Relaxed structures from a DFT study of these cases:
- an O vacancy with 2 N in place of 2 O beside it near the interface of amorphous SiO2 on amorphous InGaZnO4 (model 2)
- an O vacancy near the interface of amorphous SiO2 on amorphous InGaZnO4 (model 2)

They can include metastable forms and reference structures, such as a clean host or a free molecule. Learned potentials proposed many of the starting structures, and made any amorphous part.

A periodic cell (Ga20In20N2O147Si35Zn20, charge -2), relaxed in r2SCAN:
244
Lattice="11 0 0 0 11 0 0 0 26.7144" pbc="T T T"
O 7.026 1.438 0.124
In 8.418 5.839 0.136
In 0.033 8.989 0.071
O 3.489 9.013 0.138
Zn 9.04 1.086 0.215
O 7.247 3.965 0.516
Zn 10.705 3.48 0.628
O 6.709 6.981 0.763
O 6.838 9.571 0.958
O 9.784 10.482 0.991
Ga 2.579 10.49 1.113
O 9.739 7.703 1.232
Zn 2.672 7.522 1.267
Zn 6.09 0.363 1.41
O 3.973 6.204 1.711
O 9.516 2.338 1.751
Zn 2.346 2.518 1.752
O 1.455 9.142 1.822
O 4.269 10.966 1.812
O 1.006 4.012 2.021
O 1.641 0.809 2.144
O 9.068 5.272 2.101
In 8.522 9.133 2.271
Zn 10.564 0.684 2.442
Zn 10.701 6.487 2.384
In 7.881 3.376 2.554
In 5.731 6.621 2.622
O 3.615 3.304 2.883
O 1.494 6.787 2.931
O 6.57 1.787 3.148
In 2.857 5.194 3.212
O 7.495 7.564 3.486
Ga 4.54 10.16 3.474
O 8.927 10.734 3.53
O 6.735 4.984 3.654
Ga 1.618 8.527 3.663
O 3.521 8.662 3.732
In 0.069 3.569 3.843
O 6.345 10.09 3.78
Ga 8.496 5.893 3.869
Zn 4.812 2.304 3.977
O 0.147 1.567 4.219
Zn 1.902 0.75 4.275
Ga 7.345 0.577 4.417
O 9.103 3.983 4.372
O 10.085 6.662 4.42
O 3.85 0.558 4.471
O 4.449 6.194 4.47
O 0.907 9.943 4.65
Zn 10.081 0.021 5.143
O 1.593 4.579 5.051
Zn 6.897 8.594 5.159
Ga 5.745 5.08 5.364
Ga 3.711 7.638 5.506
O 8.621 1.295 5.596
O 4.598 3.535 5.569
O 1.792 7.713 5.579
O 5.018 8.942 5.998
Ga 2.785 3.525 6.092
O 8.324 9.507 6.135
O 6.172 0.914 6.161
In 0.232 6.294 6.171
O 6.669 6.707 6.191
O 2.346 1.713 6.253
In 9.006 3.19 6.398
In 4.299 0.019 6.49
O 7.028 4.198 6.469
Ga 1.085 9.398 6.519
O 10.946 10.891 6.944
O 9.539 5.229 7.067
O 3.968 6.598 7.11
Zn 7.846 0.326 7.249
Zn 6.115 2.623 7.254
O 2.683 9.865 7.274
Ga 0.874 1.405 7.395
O 10.882 2.941 7.358
Ga 7.76 5.771 7.397
Zn 5.551 7.691 7.54
O 10.926 8.263 7.573
Ga 9.129 8.818 7.609
O 2.793 4.026 7.847
O 8.008 2.181 8.097
O 1.028 6.031 8.285
Ga 2.908 5.84 8.379
O 8.415 7.333 8.428
O 4.45 0.608 8.549
Zn 10.979 4.406 8.634
Zn 3.324 2.419 8.814
O 8.38 10.103 8.793
O 5.413 3.056 8.997
O 1.643 1.326 9.075
O 7.063 5.406 9.134
O 5.389 8.699 9.097
In 3.527 9.724 9.178
Ga 0.644 7.658 9.501
O 2.586 7.749 9.576
Ga 8.569 2.672 9.762
Ga 5.595 4.633 9.92
Ga 8.736 6.186 9.942
O 9.41 4.348 9.967
O 3.911 5.53 9.975
Zn 9.86 10.62 9.99
O 9.971 1.534 10.137
O 0.401 9.467 10.25
In 7.04 9.047 10.267
In 5.226 1.347 10.444
Ga 0.711 2.052 10.474
O 1.089 3.879 10.643
O 3.617 2.63 10.781
N 10.513 6.745 10.824
O 3.541 10.706 11.042
O 7.332 2.223 11.092
Ga 3.629 7.151 11.121
O 7.824 7.261 11.185
Ga 2.808 4.104 11.443
O 6.114 10.654 11.372
O 8.736 9.894 11.543
Zn 10.656 4.917 11.686
O 5.782 4.787 11.764
In 1.619 10.282 11.76
O 5.237 7.855 11.902
O 0.914 1.219 12.094
In 9.641 8.144 12.214
O 2.726 8.446 12.224
O 2.716 5.874 12.262
In 7.69 0.538 12.421
Zn 6.862 3.461 12.651
In 4.463 9.718 12.732
In 6.659 6.472 12.753
O 2.747 3.488 13.24
Zn 1.57 7.243 13.215
N 10.383 3.993 13.356
O 6.185 1.867 13.458
O 7.85 4.864 13.609
O 0.308 8.751 13.562
In 0.846 2.562 13.681
O 9.078 0.896 13.819
O 8.329 7.551 13.849
O 2.36 10.452 13.815
In 3.442 5.121 14.195
O 5.58 10.522 14.273
O 5.223 6.242 14.395
Si 9.157 4.322 14.462
Si 1.116 9.809 14.585
Si 5.623 1.061 14.755
Si 9.5 0.085 15.121
O 2.16 6.569 15.089
O 0.106 10.956 15.065
O 4.157 1.598 15.201
O 8.724 9.684 15.226
O 8.455 3.127 15.342
Si 8.191 8.189 15.332
O 1.611 2.556 15.559
O 9.716 5.266 15.713
Si 5.296 7.216 15.707
O 6.622 8.084 15.733
O 4.052 8.248 15.707
O 1.519 8.989 15.922
O 6.622 1.348 16.024
Si 3.105 2.458 16.04
O 3.829 4.024 16.148
Si 2.547 7.78 16.121
Si 8.048 2.02 16.424
O 9.18 0.877 16.489
O 8.941 7.509 16.591
O 5.113 6.209 16.967
Si 9.321 6.018 17.08
Si 4.621 4.742 17.418
O 3.058 1.957 17.568
O 2.566 7.427 17.688
O 8.076 2.632 17.927
O 5.883 3.884 17.875
O 8.09 5.296 17.868
O 10.497 6.178 18.189
O 0.7 0.767 18.383
Si 7.388 3.971 18.478
Si 1.971 1.762 18.727
O 3.624 4.834 18.666
O 1.362 3.169 19.242
Si 2.562 7.884 19.237
O 9.86 9.747 19.27
O 2.985 9.424 19.469
Si 10.835 0.039 19.556
Si 10.83 6.536 19.737
O 1.1 7.527 19.803
O 2.889 1.068 19.876
O 7.389 3.969 20.096
O 3.61 7.015 20.089
Si 3.782 5.42 20.174
O 9.902 1.123 20.342
O 0.118 5.129 20.51
O 9.672 7.409 20.48
Si 2.561 10.616 20.497
Si 9.282 8.976 20.625
O 0.963 10.524 20.617
Si 1.237 3.955 20.653
O 5.237 5.221 20.768
O 2.64 4.68 21.037
O 7.691 9.041 20.98
Si 6.509 4.453 21.375
Si 9.375 0.587 21.789
O 0.96 2.819 21.767
O 9.822 9.981 21.837
O 7.752 0.534 21.866
O 3.221 10.544 21.939
O 5.92 3.203 22.215
Si 7.234 10.012 22.234
O 7.333 5.468 22.291
O 5.646 9.846 22.327
O 10.011 1.514 22.939
Si 4.402 10.605 23.022
Si 0.445 2.245 23.185
O 4.922 1.083 23.394
O 9.633 5.038 23.41
O 8.768 7.441 23.373
Si 5.356 2.619 23.603
Si 8.258 5.903 23.551
O 7.865 9.781 23.713
O 1.371 1.193 24.01
O 3.995 3.354 24.151
O 0.457 3.478 24.203
O 0.976 5.985 24.279
O 3.84 9.887 24.338
Si 8.865 8.693 24.406
Si 10.787 4.899 24.514
O 6.516 2.83 24.722
O 3.267 7.322 24.796
O 10.327 9.146 24.835
O 7.577 5.666 24.961
Si 2.101 6.352 25.39
Si 4.003 8.661 25.378
O 5.598 8.411 25.475
Si 1.226 1.241 25.651
Si 3.498 3.492 25.693
O 8.144 8.258 25.809
O 2.799 4.934 25.89
O 10.24 4.897 26.053
O 10.803 1.804 26.172
O 2.405 2.34 26.203
O 1.567 10.787 26.254
Si 6.415 2.893 26.353
O 4.8 3.14 26.626
O 1.34 7.121 26.585
Si 6.735 8.352 26.6

A periodic cell (Ga20In20N2O147Si35Zn20, charge +3, net moment 1 μB), relaxed in r2SCAN:
244
Lattice="11 0 0 0 11 0 0 0 26.7144" pbc="T T T"
In 8.318 5.793 0.064
In 10.992 9.024 0.069
O 3.452 9.094 0.072
Zn 8.985 1.198 0.232
O 6.954 1.47 0.194
Zn 10.688 3.539 0.588
O 7.177 3.961 0.572
O 6.588 6.908 0.728
Zn 5.823 0.157 0.881
O 6.722 9.474 0.918
Ga 2.516 10.517 1.092
O 9.69 10.578 1.06
Zn 2.662 7.566 1.193
O 9.689 7.839 1.272
Zn 2.325 2.538 1.701
O 3.877 6.205 1.722
O 4.199 0.049 1.79
O 9.55 2.402 1.839
O 1.455 9.159 1.83
O 1 4.069 1.991
O 9.034 5.327 2.041
O 1.585 0.835 2.184
Zn 10.675 6.573 2.293
In 8.396 9.173 2.261
Zn 10.55 0.685 2.492
In 7.851 3.409 2.561
In 5.634 6.65 2.597
O 1.428 6.821 2.974
O 3.386 3.257 3.102
In 2.752 5.218 3.195
O 6.573 2.015 3.442
O 7.37 7.622 3.442
Ga 4.585 10.229 3.427
O 9.047 10.726 3.533
O 6.705 5.042 3.626
Ga 1.707 8.569 3.636
In 0.006 3.536 3.717
Ga 8.422 5.97 3.744
O 3.622 8.687 3.687
O 6.395 10.174 3.789
Zn 4.765 2.367 4.042
Zn 1.928 0.81 4.292
O 0.127 1.571 4.257
O 9.95 6.8 4.285
O 9.116 4.032 4.356
O 3.876 0.557 4.514
Ga 7.26 0.674 4.518
O 4.408 6.164 4.501
O 0.989 9.972 4.663
O 1.46 4.62 5.083
Zn 6.869 8.626 5.136
Zn 10.107 10.951 5.193
Ga 5.754 5.068 5.329
Ga 3.751 7.61 5.536
O 1.881 7.7 5.523
O 8.652 1.216 5.638
O 4.571 3.585 5.692
In 0.186 6.396 5.874
O 5.039 8.909 6.03
Ga 2.721 3.602 6.115
O 6.674 6.7 6.151
O 8.251 9.513 6.179
O 6.186 0.897 6.25
O 2.312 1.78 6.264
In 9.031 3.153 6.331
O 7.097 4.176 6.39
Ga 1.128 9.376 6.498
In 4.317 10.95 6.503
O 9.658 5.242 6.94
O 10.985 10.88 6.972
O 10.838 8.164 7.089
Zn 6.125 2.653 7.22
Ga 7.87 5.782 7.222
O 3.934 6.649 7.244
Zn 7.88 0.29 7.318
O 2.708 9.8 7.338
Ga 0.855 1.433 7.406
O 10.793 2.922 7.459
Zn 5.609 7.642 7.563
Ga 9.166 8.743 7.565
O 2.627 4.073 7.9
O 8.025 2.206 8.12
Zn 10.936 4.562 8.449
O 8.531 7.218 8.428
Ga 2.889 5.845 8.498
O 4.457 0.526 8.566
Zn 3.302 2.382 8.808
O 1.03 6.128 8.795
O 8.518 10.027 8.815
O 5.286 2.999 8.949
O 6.966 5.376 8.88
O 1.629 1.387 9.077
O 5.577 8.715 9.085
In 3.654 9.619 9.2
Ga 8.626 2.642 9.79
Ga 5.653 4.557 9.827
Ga 8.392 6.002 9.892
O 2.812 7.718 9.872
O 9.452 4.447 10.031
Zn 9.962 10.587 10.023
O 3.957 5.36 10.06
Ga 0.908 7.477 10.115
O 0.474 9.326 10.224
O 10.02 1.537 10.295
In 7.172 9.022 10.339
In 5.33 1.243 10.366
Ga 0.789 2.062 10.557
O 3.589 2.377 10.91
O 7.286 2.137 10.997
O 1.265 3.809 11.015
O 3.624 10.568 11.092
O 8.092 7.208 11.214
Ga 3.122 4.164 11.377
Ga 3.781 7.131 11.395
O 6.212 10.618 11.436
O 6.307 4.846 11.512
O 8.817 9.877 11.574
Zn 10.815 4.9 11.75
N 0.152 6.819 11.757
In 1.689 10.095 11.784
O 5.464 7.826 11.878
O 1.164 1.11 12.058
In 7.803 0.62 12.421
O 2.861 5.793 12.361
In 9.73 8.232 12.45
O 2.925 8.416 12.544
Zn 6.209 3.477 12.845
In 6.809 6.441 12.84
In 4.654 9.659 12.778
O 4.128 3.605 13.006
In 2.779 1.85 13.139
Zn 1.482 7.205 13.226
N 9.994 4.106 13.384
O 0.484 9.222 13.429
O 6.285 1.745 13.574
O 9.128 0.849 13.878
O 7.575 4.714 13.9
O 8.446 7.401 13.926
O 2.531 10.81 13.871
In 3.445 5.12 14.305
O 5.261 6.312 14.374
O 5.555 10.455 14.405
Si 1.252 10.108 14.62
O 2.164 3.205 14.714
Si 8.852 4.239 14.772
Si 5.653 0.981 14.876
O 2.143 6.627 15.065
O 9.049 9.522 15.116
Si 9.599 0.057 15.176
O 0.215 0.152 15.243
O 4.152 1.63 15.161
Si 8.289 8.139 15.392
O 8.403 2.939 15.555
Si 5.39 7.246 15.719
O 6.694 8.169 15.651
O 9.661 5.174 15.816
O 4.118 8.229 15.752
O 1.665 9.11 15.803
Si 3.15 2.698 15.897
Si 2.583 7.835 16.11
O 6.508 1.262 16.218
O 4.041 4.078 16.2
O 9.043 0.636 16.573
Si 7.975 1.823 16.647
O 8.901 7.414 16.685
O 5.335 6.227 16.98
O 2.431 2.117 17.162
Si 9.337 5.957 17.23
Si 4.78 4.805 17.501
O 2.511 7.488 17.669
O 5.951 3.853 17.993
O 8.181 5.142 18.005
O 8.058 2.459 18.118
O 0.425 0.863 18.333
O 10.543 6.173 18.264
Si 1.712 1.84 18.578
Si 7.438 3.851 18.645
O 3.656 4.901 18.622
O 1.244 3.239 19.228
Si 2.543 7.927 19.24
O 9.779 9.769 19.317
O 2.823 1.101 19.499
O 2.971 9.464 19.452
Si 10.706 0.094 19.575
Si 10.84 6.574 19.825
O 1.093 7.583 19.837
O 3.598 7.042 20.068
O 7.416 3.876 20.245
Si 3.778 5.451 20.157
O 9.788 1.153 20.401
Si 2.533 10.744 20.35
O 9.656 7.432 20.532
O 0.939 10.655 20.546
O 0.122 5.18 20.616
Si 1.219 3.981 20.671
O 5.249 5.221 20.702
Si 9.242 8.994 20.68
O 2.654 4.668 20.997
O 7.651 9.043 21.03
Si 6.463 4.467 21.424
O 0.968 2.825 21.778
O 3.219 10.852 21.79
Si 9.316 0.6 21.855
O 9.795 10 21.89
O 7.697 0.538 21.972
O 5.824 3.263 22.292
O 7.263 5.543 22.289
O 5.553 9.888 22.285
Si 7.146 10.014 22.254
Si 4.318 10.678 22.945
O 9.986 1.535 22.985
Si 0.423 2.262 23.184
O 9.544 4.973 23.413
O 8.825 7.413 23.433
O 4.88 1.09 23.499
Si 8.21 5.902 23.539
Si 5.272 2.639 23.653
O 7.723 9.71 23.751
O 1.337 1.213 24.048
O 3.902 3.361 24.212
O 0.443 3.491 24.225
O 3.699 9.863 24.2
O 0.871 6.021 24.29
Si 8.784 8.69 24.422
Si 10.719 4.893 24.491
O 6.419 2.86 24.793
O 3.175 7.32 24.813
O 7.473 5.653 24.928
O 10.188 9.285 24.915
Si 3.914 8.691 25.284
Si 1.999 6.365 25.393
O 5.512 8.424 25.415
Si 1.138 1.268 25.663
Si 3.403 3.52 25.733
O 8.083 8.171 25.824
O 2.678 4.949 25.941
O 10.17 4.916 26.045
O 10.72 1.844 26.205
O 2.323 2.348 26.285
O 1.436 10.81 26.301
Si 6.308 2.924 26.402
Si 6.637 8.255 26.533
O 1.258 7.156 26.607
O 4.695 3.169 26.71

A periodic cell (Ga20In20N2O147Si35Zn20), relaxed in r2SCAN:
244
Lattice="11 0 0 0 11 0 0 0 26.7144" pbc="T T T"
O 7.006 1.419 0.142
In 8.406 5.767 0.101
In 0.011 9 0.08
Zn 9.045 1.121 0.232
O 3.517 9.022 0.153
O 7.262 3.923 0.537
Zn 10.731 3.488 0.626
O 6.706 6.886 0.76
O 6.809 9.462 0.927
Zn 5.924 0.166 1.013
O 9.759 10.509 1.001
Ga 2.557 10.49 1.115
Zn 2.676 7.531 1.258
O 9.747 7.768 1.302
Zn 2.362 2.528 1.731
O 3.975 6.22 1.728
O 9.547 2.368 1.788
O 1.456 9.147 1.835
O 4.251 10.995 1.804
O 1.023 4.041 2.028
O 9.081 5.298 2.103
O 1.643 0.821 2.161
In 8.502 9.182 2.276
Zn 10.718 6.519 2.373
Zn 10.572 0.692 2.452
In 7.906 3.403 2.584
In 5.743 6.626 2.626
O 3.549 3.3 2.968
O 1.5 6.804 2.958
In 2.852 5.216 3.217
O 6.61 1.945 3.328
O 7.489 7.599 3.488
Ga 4.577 10.211 3.473
O 8.947 10.764 3.548
O 6.766 5.032 3.678
Ga 1.632 8.553 3.663
O 3.536 8.715 3.747
In 0.076 3.565 3.816
O 6.374 10.131 3.785
Ga 8.514 5.937 3.86
Zn 4.835 2.359 4.009
O 0.17 1.586 4.25
Zn 1.926 0.774 4.266
Ga 7.368 0.628 4.419
O 9.149 4.017 4.39
O 10.091 6.697 4.44
O 3.871 0.591 4.477
O 4.462 6.225 4.464
O 0.926 9.961 4.661
O 1.563 4.601 5.07
Zn 10.096 0.035 5.157
Zn 6.909 8.637 5.158
Ga 5.759 5.117 5.374
Ga 3.725 7.678 5.491
O 8.642 1.299 5.632
O 4.595 3.596 5.601
O 1.795 7.727 5.59
O 5.037 8.973 5.998
Ga 2.78 3.56 6.103
O 8.345 9.517 6.146
O 6.183 0.93 6.202
In 0.24 6.312 6.171
O 6.681 6.727 6.203
O 2.374 1.743 6.274
In 9.024 3.202 6.402
In 4.309 0.05 6.495
O 7.055 4.217 6.457
Ga 1.1 9.415 6.524
O 10.968 10.904 6.954
O 9.569 5.244 7.057
O 3.97 6.631 7.081
Zn 6.137 2.651 7.247
Zn 7.855 0.338 7.267
O 2.703 9.883 7.27
Ga 0.89 1.421 7.396
O 10.896 2.953 7.363
Ga 7.787 5.783 7.386
Zn 5.556 7.709 7.529
O 10.936 8.288 7.59
Ga 9.133 8.831 7.625
O 2.776 4.065 7.857
O 8.015 2.202 8.106
O 1.034 6.051 8.271
Ga 2.92 5.886 8.362
O 8.446 7.328 8.424
O 4.448 0.627 8.56
Zn 0.018 4.407 8.645
Zn 3.317 2.459 8.821
O 8.36 10.097 8.808
O 5.403 3.085 8.973
O 1.654 1.345 9.08
O 7.102 5.389 9.115
O 5.388 8.709 9.085
In 3.538 9.744 9.175
Ga 0.639 7.668 9.497
O 2.569 7.787 9.56
Ga 8.57 2.681 9.773
Ga 5.607 4.66 9.901
O 3.989 5.635 9.902
Ga 8.748 6.177 9.935
O 9.432 4.347 9.964
Zn 9.808 10.631 10.031
O 9.968 1.534 10.133
In 7.006 9.033 10.299
O 0.343 9.46 10.282
In 5.249 1.391 10.421
Ga 0.703 2.039 10.48
O 1.089 3.868 10.637
O 3.65 2.674 10.782
N 10.521 6.739 10.819
O 3.507 10.704 11.032
O 7.319 2.216 11.083
Ga 3.663 7.146 11.096
O 7.829 7.25 11.167
O 6.077 10.68 11.329
Ga 2.769 4.061 11.507
O 8.677 9.88 11.558
O 5.808 4.803 11.734
Zn 10.651 4.907 11.69
In 1.599 10.258 11.755
O 5.27 7.895 11.871
O 0.92 1.205 12.092
O 2.766 5.844 12.239
In 9.638 8.144 12.198
O 2.744 8.419 12.193
In 7.611 0.519 12.46
Zn 6.868 3.474 12.647
In 4.434 9.727 12.727
In 6.665 6.477 12.751
Zn 1.622 7.23 13.214
O 2.7 3.467 13.278
N 10.383 3.982 13.35
O 6.137 1.904 13.441
O 0.331 8.743 13.494
O 7.859 4.871 13.586
In 0.799 2.513 13.717
O 9.063 0.886 13.778
O 8.347 7.54 13.821
O 2.381 10.418 13.789
In 3.433 5.087 14.227
O 5.628 10.542 14.197
O 5.199 6.234 14.35
Si 9.155 4.323 14.458
Si 1.118 9.794 14.553
Si 5.614 1.072 14.743
O 0.106 10.96 14.979
Si 9.495 0.077 15.082
O 2.154 6.561 15.066
O 4.138 1.551 15.207
O 8.737 9.667 15.183
O 8.448 3.116 15.308
Si 8.191 8.176 15.31
O 1.595 2.498 15.571
O 9.71 5.263 15.704
Si 5.283 7.203 15.672
O 6.61 8.07 15.663
O 4.04 8.241 15.663
O 1.494 8.969 15.886
O 6.63 1.337 15.992
Si 3.09 2.416 16.056
O 3.815 3.99 16.135
Si 2.54 7.776 16.11
O 9.191 0.872 16.446
Si 8.054 2.013 16.404
O 8.92 7.496 16.575
O 5.093 6.185 16.916
Si 9.309 6.009 17.08
Si 4.613 4.723 17.406
O 3.052 1.934 17.584
O 2.569 7.439 17.671
O 5.879 3.866 17.847
O 8.078 2.62 17.902
O 8.075 5.28 17.852
O 10.481 6.175 18.186
O 0.691 0.752 18.403
Si 7.38 3.951 18.466
O 3.617 4.829 18.647
Si 1.964 1.744 18.75
O 1.358 3.157 19.248
Si 2.56 7.88 19.232
O 9.849 9.739 19.291
O 2.978 9.419 19.473
Si 10.827 0.026 19.581
Si 10.824 6.527 19.737
O 1.098 7.513 19.785
O 2.881 1.056 19.9
O 7.377 3.933 20.081
O 3.615 7.007 20.069
Si 3.779 5.412 20.161
O 9.898 1.107 20.375
O 0.112 5.12 20.508
O 9.671 7.397 20.489
Si 2.554 10.599 20.514
Si 9.278 8.962 20.644
O 0.956 10.506 20.637
Si 1.235 3.951 20.654
O 5.237 5.203 20.745
O 2.639 4.678 21.029
O 7.688 9.026 21.002
Si 6.503 4.436 21.358
Si 9.382 0.567 21.823
O 0.964 2.823 21.781
O 7.76 0.516 21.929
O 9.819 9.957 21.867
O 3.205 10.519 21.962
O 5.912 3.205 22.229
O 7.342 5.453 22.261
O 5.641 9.846 22.342
Si 7.231 9.989 22.258
O 10.03 1.494 22.971
Si 4.396 10.601 23.028
Si 0.459 2.238 23.193
O 4.896 1.086 23.406
O 9.623 4.972 23.413
O 8.806 7.386 23.383
Si 8.258 5.857 23.531
Si 5.341 2.617 23.607
O 7.838 9.713 23.745
O 1.389 1.192 24.032
O 3.988 3.36 24.174
O 0.482 3.464 24.23
O 0.947 5.987 24.298
Si 8.869 8.641 24.407
O 3.865 9.893 24.37
Si 10.782 4.875 24.511
O 6.494 2.811 24.744
O 3.226 7.326 24.812
O 7.555 5.61 24.935
O 10.311 9.138 24.859
Si 2.069 6.351 25.406
Si 3.999 8.644 25.379
O 5.585 8.325 25.467
Si 1.225 1.243 25.662
Si 3.489 3.501 25.708
O 8.161 8.151 25.814
O 2.776 4.936 25.918
O 10.237 4.884 26.06
O 10.807 1.811 26.202
O 2.406 2.339 26.244
O 1.549 10.784 26.272
Si 6.396 2.884 26.366
O 1.319 7.119 26.615
Si 6.736 8.234 26.569
O 4.787 3.15 26.659

A periodic cell (Ga20In20N2O147Si35Zn20, charge +3, net moment 1 μB), relaxed in r2SCAN:
244
Lattice="11 0 0 0 11 0 0 0 26.7144" pbc="T T T"
O 4.662 3.191 0.018
In 10.906 9.007 0.002
O 3.415 9.115 0.047
In 8.326 5.856 0.091
Zn 8.926 1.176 0.171
O 6.913 1.494 0.197
Zn 10.664 3.549 0.61
O 7.163 3.988 0.584
O 6.553 6.933 0.696
Zn 5.762 0.178 0.875
O 6.659 9.498 0.895
O 9.596 10.52 0.897
Ga 2.45 10.521 1.067
Zn 2.628 7.589 1.192
O 9.623 7.79 1.224
Zn 2.321 2.541 1.728
O 3.842 6.228 1.723
O 4.112 0.103 1.766
O 1.391 9.173 1.809
O 9.572 2.398 1.897
O 0.986 4.069 2.013
O 9.016 5.317 2.053
O 1.464 0.859 2.179
In 8.383 9.223 2.203
Zn 10.479 0.607 2.308
Zn 10.649 6.587 2.284
In 7.847 3.435 2.565
In 5.61 6.678 2.572
O 1.395 6.831 2.976
O 3.4 3.276 3.101
In 2.726 5.227 3.203
O 6.57 2.034 3.423
O 7.345 7.66 3.399
Ga 4.522 10.285 3.41
O 8.975 10.787 3.516
O 6.685 5.079 3.625
Ga 1.662 8.586 3.615
In 10.976 3.472 3.707
Ga 8.395 6.007 3.732
O 3.57 8.733 3.657
O 6.324 10.218 3.744
Zn 4.779 2.397 4.073
Zn 1.882 0.777 4.159
O 9.912 6.851 4.274
Ga 7.363 0.655 4.382
O 9.112 4.058 4.369
O 3.789 0.615 4.49
O 4.384 6.213 4.495
O 0.943 9.993 4.627
O 0.306 1.73 4.681
Zn 10.148 0.106 5.121
O 1.469 4.655 5.106
Zn 6.801 8.674 5.063
Ga 5.738 5.121 5.32
O 1.847 7.735 5.508
Ga 3.713 7.66 5.515
O 8.612 1.263 5.644
O 4.562 3.652 5.708
In 0.167 6.408 5.83
O 4.987 8.968 5.998
O 6.648 6.736 6.136
O 6.111 0.968 6.247
Ga 2.725 3.679 6.16
O 8.113 9.53 6.178
In 9.018 3.176 6.34
O 7.081 4.219 6.396
In 4.247 0.041 6.481
Ga 1.081 9.405 6.468
O 2.532 1.854 6.608
O 9.644 5.273 6.954
O 10.966 10.896 6.983
O 10.795 8.18 7.05
Zn 7.78 0.318 7.235
Zn 6.088 2.7 7.218
Ga 7.848 5.815 7.198
O 3.901 6.729 7.253
O 2.666 9.827 7.314
Ga 0.846 1.451 7.377
O 10.76 2.925 7.521
Zn 5.597 7.723 7.506
Ga 9.128 8.788 7.478
O 2.576 4.186 7.946
O 7.966 2.256 8.15
Zn 10.971 4.588 8.407
O 8.486 7.28 8.4
Ga 2.857 5.947 8.513
O 4.423 0.522 8.573
Zn 3.228 2.35 8.673
O 8.51 10.095 8.74
O 0.979 6.173 8.827
O 6.955 5.407 8.89
O 5.224 3.035 8.988
O 1.546 1.384 9.12
O 5.534 8.714 9.088
In 3.612 9.621 9.158
Ga 8.57 2.704 9.8
Ga 5.641 4.607 9.828
Ga 8.398 6.066 9.849
O 2.76 7.728 9.854
Zn 9.973 10.671 9.893
O 9.417 4.5 10.071
O 3.958 5.406 10.111
Ga 0.844 7.52 10.115
In 7.196 9.119 10.203
O 0.43 9.363 10.217
In 5.256 1.239 10.328
O 9.93 1.592 10.37
Ga 0.72 2.096 10.567
O 3.536 2.366 10.976
O 7.222 2.185 11.054
O 1.224 3.825 11.074
O 3.569 10.581 11.063
O 8.053 7.296 11.151
Ga 3.077 4.187 11.362
Ga 3.699 7.151 11.385
O 6.186 10.639 11.397
O 8.822 9.953 11.454
O 6.394 4.869 11.555
Zn 10.758 4.953 11.691
N 0.101 6.866 11.769
In 1.634 10.145 11.768
O 5.361 7.841 11.876
O 1.063 1.142 12.085
In 7.802 0.591 12.408
O 2.821 5.811 12.388
In 9.7 8.33 12.382
O 2.857 8.453 12.531
Zn 6.071 3.301 12.561
In 6.766 6.564 12.727
In 4.609 9.688 12.718
O 4.15 3.657 12.98
In 2.733 1.886 13.092
Zn 1.442 7.225 13.233
N 9.934 4.111 13.431
O 0.448 9.246 13.432
O 6.416 1.813 13.639
O 8.34 7.521 13.832
O 8.702 4.717 13.861
O 2.473 10.881 13.866
O 8.753 0.064 14.084
In 3.523 5.167 14.293
O 5.519 10.486 14.331
O 5.486 6.233 14.428
Si 1.228 10.133 14.613
O 2.196 3.247 14.692
Si 5.673 0.988 14.847
O 4.183 1.661 15.114
Si 9.484 3.861 15.103
O 2.192 6.639 15.062
O 0.119 0.093 15.274
Si 8.359 7.867 15.441
Si 9.553 10.652 15.387
O 8.586 2.666 15.585
O 9.421 9.044 15.645
O 4.211 8.171 15.688
Si 5.506 7.221 15.765
O 6.811 8.153 15.818
O 1.762 9.142 15.757
Si 3.19 2.725 15.863
Si 2.659 7.858 16.082
O 6.498 1.202 16.219
O 4.118 4.082 16.174
O 10.278 4.6 16.263
O 8.791 6.611 16.335
O 8.959 0.335 16.721
Si 7.984 1.594 16.709
O 5.382 6.219 17.026
O 2.451 2.165 17.129
Si 9.553 5.628 17.358
Si 4.864 4.769 17.499
O 2.58 7.553 17.651
O 6.085 3.854 17.94
O 8.025 2.237 18.168
O 8.489 4.82 18.232
O 0.447 0.915 18.309
O 10.588 6.37 18.304
Si 1.744 1.882 18.556
O 3.73 4.827 18.611
Si 7.493 3.651 18.729
O 1.274 3.274 19.223
Si 2.642 7.96 19.233
O 9.817 9.81 19.312
O 2.863 1.131 19.453
O 3.067 9.493 19.47
Si 10.742 0.137 19.56
Si 10.921 6.663 19.887
O 1.212 7.618 19.882
O 3.714 7.033 19.989
Si 3.84 5.439 20.127
O 7.358 3.646 20.316
Si 2.586 10.786 20.332
O 9.832 1.208 20.381
O 0.99 10.684 20.502
O 0.158 5.224 20.603
O 9.752 7.515 20.607
Si 1.252 4.02 20.67
O 5.304 5.175 20.67
Si 9.283 9.063 20.695
O 2.686 4.716 20.977
O 7.687 9.103 21.011
Si 6.43 4.348 21.454
Si 9.328 0.672 21.835
O 0.999 2.874 21.783
O 3.254 10.937 21.774
O 7.709 0.595 21.931
O 9.831 10.084 21.883
Si 7.162 10.07 22.234
O 5.695 3.195 22.302
O 7.253 5.397 22.317
O 5.569 9.936 22.264
O 9.978 1.622 22.96
Si 4.316 10.681 22.952
Si 0.429 2.312 23.186
O 9.548 5.006 23.426
O 8.667 7.411 23.363
O 4.864 1.052 23.613
Si 8.173 5.872 23.551
Si 5.209 2.617 23.708
O 7.754 9.774 23.72
O 1.311 1.24 24.05
O 3.645 9.81 24.133
O 3.836 3.338 24.242
O 0.452 3.526 24.238
O 0.859 6.045 24.292
Si 8.756 8.674 24.371
Si 10.711 4.92 24.513
O 6.375 2.904 24.808
O 3.17 7.297 24.824
O 10.216 9.142 24.799
O 7.474 5.641 24.959
Si 3.882 8.688 25.267
Si 1.977 6.371 25.408
O 5.484 8.454 25.38
Si 1.093 1.292 25.665
Si 3.36 3.525 25.768
O 8.045 8.215 25.789
O 2.636 4.952 25.967
O 10.166 4.934 26.064
O 10.67 1.87 26.196
O 2.282 2.352 26.317
O 1.381 10.828 26.286
Si 6.28 2.96 26.423
Si 6.602 8.285 26.507
O 1.232 7.169 26.609
